Relaxed structures: I4/m Nb5Te4(100) on P21/m PbTi3O7(100)

1 cell of Nb5Te4(100) on 1 of PbTi3O7(100), with [001] along [010]; the film is strained by +3.7% and +3.4% in the plane and −4.0% along its normal. The learned potential PET-MAD placed the film on the substrate, for up to three pairs of terminations. DFT then relaxed up to 6 Å on each side of the interface, with the rest of the substrate held and the rest of the film rigid, and the same atoms of each slab alone.

The interface (15 Nb, 42 O, 6 Pb, 12 Te and 18 Ti atoms), relaxed in r2SCAN+rVV10:
93
Lattice="3.8079 0 0 0 10.7219 0 0 0 50.4" pbc="T T F"
Pb 2.676 4.617 6.985
O 1.058 6.358 7.33
O 0.904 3.631 7.986
O 0.967 9.135 8.422
O 2.85 0.628 8.549
Ti 2.87 9.646 8.791
Ti 0.983 7.157 8.877
O 2.878 7.548 9.243
Ti 0.921 3.531 9.811
O 0.952 5.494 9.868
O 2.834 3.2 9.954
O 0.935 1.581 10.306
Ti 2.84 1.295 10.447
O 2.861 9.925 10.629
O 0.963 7.807 11.176
Ti 2.865 8.136 11.491
O 0.942 3.971 11.836
Ti 0.963 5.779 11.809
O 2.862 6.202 11.825
O 2.846 1.447 12.307
O 2.856 8.655 13.168
Pb 0.952 0.259 13.411
Pb 2.856 3.487 13.502
O 0.952 5.813 13.745
O 0.952 2.308 14.541
O 0.952 8.257 15.127
Ti 2.856 8.668 15.107
O 2.856 10.488 15.082
Ti 0.952 6.254 15.459
O 2.856 6.673 15.781
O 0.952 4.526 16.282
Ti 0.952 2.537 16.381
O 2.856 2.223 16.545
O 0.952 0.587 16.886
Ti 2.856 0.273 17.05
O 2.856 9.005 17.149
O 0.952 6.858 17.65
Ti 2.856 7.278 17.972
O 0.952 3.043 18.349
Ti 0.952 4.864 18.324
O 2.856 5.274 18.304
O 2.856 0.502 18.89
O 2.856 7.719 19.686
Pb 0.952 10.045 19.929
Pb 2.856 2.55 20.02
O 0.952 4.876 20.263
O 0.952 1.349 21.075
O 0.952 7.321 21.633
Ti 2.856 7.731 21.631
O 2.856 9.531 21.621
Ti 0.951 5.364 21.945
O 2.855 5.718 22.272
O 0.951 3.57 22.731
Ti 0.95 1.508 22.933
O 2.856 1.206 23.059
O 0.952 10.314 23.464
Ti 2.856 10.021 23.612
O 2.856 8.016 23.651
O 0.951 5.953 24.178
Ti 2.855 6.314 24.549
Ti 0.953 3.831 24.607
O 0.953 2.118 24.815
O 2.855 4.338 24.817
O 2.856 10.01 25.438
Pb 0.953 8.896 26.189
O 2.853 6.87 26.262
Te 0.947 4.249 27.47
Nb 2.851 6.189 28.367
Nb 2.85 3.425 29.371
Te 0.947 8.112 29.447
Nb 0.947 5.243 30.28
Te 0.947 2.01 30.886
Nb 2.85 7.065 31.381
Nb 2.85 3.922 32.022
Te 2.85 9.732 32.326
Te 0.946 5.78 33.164
Nb 0.947 0.82 33.451
Nb 0.945 8.497 34.079
Te 2.851 2.637 34.633
Nb 2.85 10.412 35.274
Te 2.849 7.458 35.911
Nb 0.945 1.604 36.469
Nb 0.946 9.276 37.093
Te 0.946 4.399 37.296
Te 2.849 0.357 38.221
Nb 2.853 6.214 38.425
Nb 2.852 3.091 39.019
Te 0.947 8.012 39.719
Nb 0.952 5.035 40.123
Te 0.946 2.229 41.007
Nb 2.853 6.709 41.447
Nb 2.85 4.196 41.988
Te 0.952 5.834 43.484

The slab of P21/m PbTi3O7(100) alone (42 O, 6 Pb and 18 Ti atoms), relaxed in r2SCAN+rVV10:
66
Lattice="3.8079 0 0 0 10.7219 0 0 0 33.6" pbc="T T F"
Pb 2.676 4.617 7.079
O 1.058 6.358 7.424
O 0.904 3.631 8.081
O 0.967 9.135 8.517
O 2.85 0.628 8.643
Ti 2.87 9.646 8.885
Ti 0.983 7.157 8.972
O 2.878 7.548 9.338
Ti 0.921 3.531 9.905
O 2.834 3.2 10.049
O 0.952 5.494 9.963
O 0.935 1.581 10.4
Ti 2.84 1.295 10.541
O 2.861 9.925 10.724
O 0.963 7.807 11.271
Ti 2.865 8.136 11.586
O 0.942 3.971 11.93
Ti 0.963 5.779 11.903
O 2.862 6.202 11.92
O 2.846 1.447 12.402
O 2.856 8.655 13.263
Pb 0.952 0.259 13.505
Pb 2.856 3.487 13.596
O 0.952 5.813 13.839
O 0.952 2.308 14.635
O 0.952 8.257 15.222
Ti 2.856 8.668 15.201
O 2.856 10.488 15.176
Ti 0.952 6.254 15.554
O 2.856 6.673 15.875
O 0.952 4.526 16.377
Ti 0.952 2.537 16.475
O 2.856 2.223 16.639
O 0.952 0.587 16.981
Ti 2.856 0.273 17.145
O 2.856 9.005 17.243
O 0.952 6.858 17.744
Ti 2.856 7.278 18.066
O 0.952 3.043 18.443
Ti 0.952 4.864 18.418
O 2.856 5.274 18.398
O 2.856 0.502 18.984
O 2.856 7.719 19.78
Pb 0.952 10.045 20.023
Pb 2.856 2.55 20.114
O 0.952 4.876 20.357
O 0.958 1.369 21.223
O 0.949 7.325 21.708
Ti 2.853 7.755 21.72
O 2.863 9.564 21.698
Ti 0.947 5.392 22.035
O 2.85 5.716 22.352
O 0.95 3.603 22.901
Ti 0.964 1.516 23.081
O 2.867 1.221 23.222
O 0.967 10.332 23.59
O 2.852 8.036 23.662
Ti 2.877 9.996 23.725
O 0.938 5.981 24.28
Ti 0.943 3.886 24.736
Ti 2.836 6.373 24.653
O 0.954 2.183 24.985
O 2.847 4.398 25.1
O 2.888 9.896 25.55
O 2.781 7.172 26.198
Pb 1.091 8.895 26.525

The strained slab of I4/m Nb5Te4(100) alone (15 Nb and 12 Te atoms), relaxed in r2SCAN+rVV10:
27
Lattice="3.8079 0 0 0 10.7219 0 0 0 30.24" pbc="T T F"
Te 0.945 4.199 6.882
Nb 2.849 5.814 8.335
Nb 2.849 3.372 8.884
Te 0.945 7.799 9.348
Nb 0.944 5 10.237
Te 0.945 2.043 10.659
Nb 2.848 6.931 11.341
Nb 2.848 3.793 11.977
Te 2.848 9.649 12.136
Te 0.944 5.663 13.109
Nb 0.946 0.748 13.275
Nb 0.943 8.425 13.903
Te 2.85 2.565 14.458
Nb 2.848 10.34 15.099
Te 2.847 7.386 15.736
Nb 0.943 1.532 16.294
Nb 0.944 9.204 16.918
Te 0.944 4.327 17.12
Te 2.847 0.285 18.046
Nb 2.852 6.142 18.25
Nb 2.851 3.019 18.844
Te 0.946 7.941 19.544
Nb 0.95 4.963 19.948
Te 0.944 2.157 20.832
Nb 2.851 6.637 21.271
Nb 2.848 4.124 21.813
Te 0.95 5.762 23.308
